Relaxed crystal structures

BaSrAl4O8 (Imm2), relaxed in r2SCAN:
{"group": "Imm2", "cell": {"a": 8.35, "b": 9.113, "c": 5.086}, "sites": [["Ba", "2a", 0, 0, 0], ["Sr", "2b", 0, 0.5, 0.45], ["Al", "8e", 0.203, 0.3329, 0.9679], ["O", "4c", 0.2134, 0, 0.5761], ["O", "4d", 0, 0.3289, 0.052], ["O", "8e", 0.217, 0.3227, 0.623]]}

BaSrAl4O8 (P21), relaxed in r2SCAN:
{"group": "P2_1", "cell": {"a": 8.568, "b": 8.967, "c": 5.208, "beta": 92.77}, "sites": [["Ba", "2a", 0.5011, 0, 0.2545], ["Sr", "2a", 0.0281, 0.9882, 0.2023], ["Al", "2a", 0.1871, 0.8303, 0.7108], ["Al", "2a", 0.805, 0.8344, 0.7383], ["Al", "2a", 0.7103, 0.6644, 0.2319], ["Al", "2a", 0.6853, 0.1677, 0.8003], ["O", "2a", 0.2535, 0.1713, 0.4317], ["O", "2a", 0.7421, 0.3099, 0.5956], ["O", "2a", 0.3174, 0.4866, 0.3228], ["O", "2a", 0.264, 0.9829, 0.8872], ["O", "2a", 0.1755, 0.2927, 0.9299], ["O", "2a", 0.2078, 0.6682, 0.9004], ["O", "2a", 0.4869, 0.2079, 0.8527], ["O", "2a", 0.9925, 0.8855, 0.6547]]}
